Relaxed surfaces of BaCa5SrBi2SiO6 (Cmcm)

Miller indices refer to the conventional cell with roughly a = 7.0 Å, b = 27.9 Å, c = 7.0 Å. A slab's termination, or an adsorbate's site, needn't be the most stable one. Unless it was free, the lattice is the bulk crystal's, which may come from another functional.

A (100) slab (6 Ba, 12 Bi, 30 Ca, 36 O, 6 Si and 6 Sr atoms), relaxed in r2SCAN:
96
Lattice="6.9738 0 0 0 27.8336 0 0 0 26.1189" pbc="T T F"
O 5.23 7.646 7.861
O 1.743 20.188 7.861
Ca 3.538 9.256 8.066
Ca 6.923 9.256 8.066
Ca 0.051 18.578 8.066
Ca 3.436 18.578 8.066
O 1.743 9.959 9.229
O 5.23 17.874 9.229
Bi 5.23 11.812 9.387
Bi 1.743 16.021 9.387
Ba 1.743 1.722 9.48
Si 5.23 7.204 9.451
Sr 1.743 12.364 9.515
Sr 5.23 15.469 9.515
Si 1.743 20.63 9.451
Ba 5.23 26.112 9.48
Bi 5.23 1.894 9.702
Bi 1.743 25.94 9.702
Ca 1.743 6.892 9.866
O 3.841 7.973 9.915
O 6.62 7.973 9.915
O 0.354 19.86 9.915
O 3.133 19.86 9.915
Ca 5.23 20.941 9.866
O 1.743 4.811 10.217
O 5.23 23.022 10.217
O 5.23 5.814 10.275
O 1.743 22.019 10.275
Ca 3.597 4.392 11.329
Ca 6.864 4.392 11.329
Ca 0.11 23.441 11.329
Ca 3.377 23.441 11.329
Ca 0.032 9.559 11.358
Ca 3.455 9.559 11.358
Ca 3.519 18.275 11.358
Ca 6.942 18.275 11.358
O 1.743 8.124 11.787
O 5.23 19.709 11.787
Sr 5.23 1.465 13.059
Bi 1.743 2.046 13.059
O 5.23 4.311 13.059
O 0.41 6.176 13.059
O 3.077 6.176 13.059
Ca 5.23 6.685 13.059
Si 1.743 7.092 13.059
O 5.23 9.266 13.059
Bi 1.743 11.855 13.059
Ba 5.23 12.508 13.059
Ba 1.743 15.326 13.059
Bi 5.23 15.979 13.059
O 1.743 18.567 13.059
Si 5.23 20.742 13.059
Ca 1.743 21.148 13.059
O 3.897 21.658 13.059
O 6.564 21.658 13.059
O 1.743 23.523 13.059
Bi 5.23 25.788 13.059
Sr 1.743 26.369 13.059
O 1.743 8.124 14.332
O 5.23 19.709 14.332
Ca 3.597 4.392 14.79
Ca 6.864 4.392 14.79
Ca 0.032 9.559 14.761
Ca 3.455 9.559 14.761
Ca 3.519 18.275 14.761
Ca 6.942 18.275 14.761
Ca 0.11 23.441 14.79
Ca 3.377 23.441 14.79
O 5.23 5.814 15.843
O 1.743 22.019 15.843
O 1.743 4.811 15.902
O 5.23 23.022 15.902
O 3.841 7.973 16.203
O 6.62 7.973 16.203
O 0.354 19.86 16.203
O 3.133 19.86 16.203
Ca 1.743 6.892 16.253
Ca 5.23 20.941 16.253
Bi 5.23 1.894 16.417
Bi 1.743 25.94 16.417
Ba 1.743 1.722 16.639
Sr 1.743 12.364 16.604
Sr 5.23 15.469 16.604
Ba 5.23 26.112 16.639
Si 5.23 7.204 16.668
Bi 5.23 11.812 16.732
Bi 1.743 16.021 16.732
Si 1.743 20.63 16.668
O 1.743 9.959 16.89
O 5.23 17.874 16.89
Ca 3.538 9.256 18.053
Ca 6.923 9.256 18.053
Ca 0.051 18.578 18.053
Ca 3.436 18.578 18.053
O 5.23 7.646 18.257
O 1.743 20.188 18.257

A (100) slab (6 Ba, 12 Bi, 30 Ca, 36 O, 6 Si and 6 Sr atoms), relaxed in r2SCAN:
96
Lattice="6.9738 0 0 0 27.8336 0 0 0 26.1189" pbc="T T F"
O 5.23 7.63 7.867
O 1.743 20.203 7.867
Ca 3.531 9.232 8.073
Ca 6.929 9.232 8.073
Ca 0.044 18.601 8.073
Ca 3.442 18.601 8.073
O 1.743 9.944 9.261
O 5.23 17.89 9.261
Ba 1.743 1.798 9.434
Bi 5.23 11.8 9.392
Bi 1.743 16.034 9.392
Ba 5.23 26.035 9.434
Si 5.23 7.182 9.454
Sr 1.743 12.352 9.519
Sr 5.23 15.481 9.519
Si 1.743 20.652 9.454
Bi 5.23 1.844 9.708
Bi 1.743 25.99 9.708
Ca 1.743 6.859 9.867
O 3.84 7.945 9.924
O 6.621 7.945 9.924
O 0.353 19.889 9.924
O 3.134 19.889 9.924
Ca 5.23 20.974 9.867
O 1.743 4.759 10.2
O 5.23 23.075 10.2
O 5.23 5.784 10.269
O 1.743 22.049 10.269
Ca 3.601 4.376 11.338
Ca 6.86 4.376 11.338
Ca 0.114 23.458 11.338
Ca 3.373 23.458 11.338
Ca 0.038 9.546 11.352
Ca 3.449 9.546 11.352
Ca 3.525 18.288 11.352
Ca 6.935 18.288 11.352
O 1.743 8.099 11.786
O 5.23 19.734 11.786
Sr 5.23 1.437 13.059
Bi 1.743 2.046 13.059
O 5.23 4.289 13.059
O 0.41 6.152 13.059
O 3.077 6.152 13.059
Ca 5.23 6.689 13.059
Si 1.743 7.071 13.059
O 5.23 9.239 13.059
Bi 1.743 11.85 13.059
Ba 5.23 12.504 13.059
Ba 1.743 15.33 13.059
Bi 5.23 15.984 13.059
O 1.743 18.595 13.059
Si 5.23 20.762 13.059
Ca 1.743 21.144 13.059
O 3.897 21.682 13.059
O 6.564 21.682 13.059
O 1.743 23.545 13.059
Bi 5.23 25.788 13.059
Sr 1.743 26.396 13.059
O 1.743 8.099 14.333
O 5.23 19.734 14.333
Ca 3.601 4.376 14.781
Ca 6.86 4.376 14.781
Ca 0.038 9.546 14.767
Ca 3.449 9.546 14.767
Ca 3.525 18.288 14.767
Ca 6.935 18.288 14.767
Ca 0.114 23.458 14.781
Ca 3.373 23.458 14.781
O 1.743 4.759 15.919
O 5.23 5.784 15.85
O 1.743 22.049 15.85
O 5.23 23.075 15.919
O 3.84 7.945 16.195
O 6.621 7.945 16.195
O 0.353 19.889 16.195
O 3.134 19.889 16.195
Ca 1.743 6.859 16.251
Ca 5.23 20.974 16.251
Bi 5.23 1.844 16.411
Bi 1.743 25.99 16.411
Sr 1.743 12.352 16.6
Sr 5.23 15.481 16.6
Ba 1.743 1.798 16.685
Si 5.23 7.182 16.665
Bi 5.23 11.8 16.727
Bi 1.743 16.034 16.727
Si 1.743 20.652 16.665
Ba 5.23 26.035 16.685
O 1.743 9.944 16.858
O 5.23 17.89 16.858
Ca 3.531 9.232 18.046
Ca 6.929 9.232 18.046
Ca 0.044 18.601 18.046
Ca 3.442 18.601 18.046
O 5.23 7.63 18.252
O 1.743 20.203 18.252
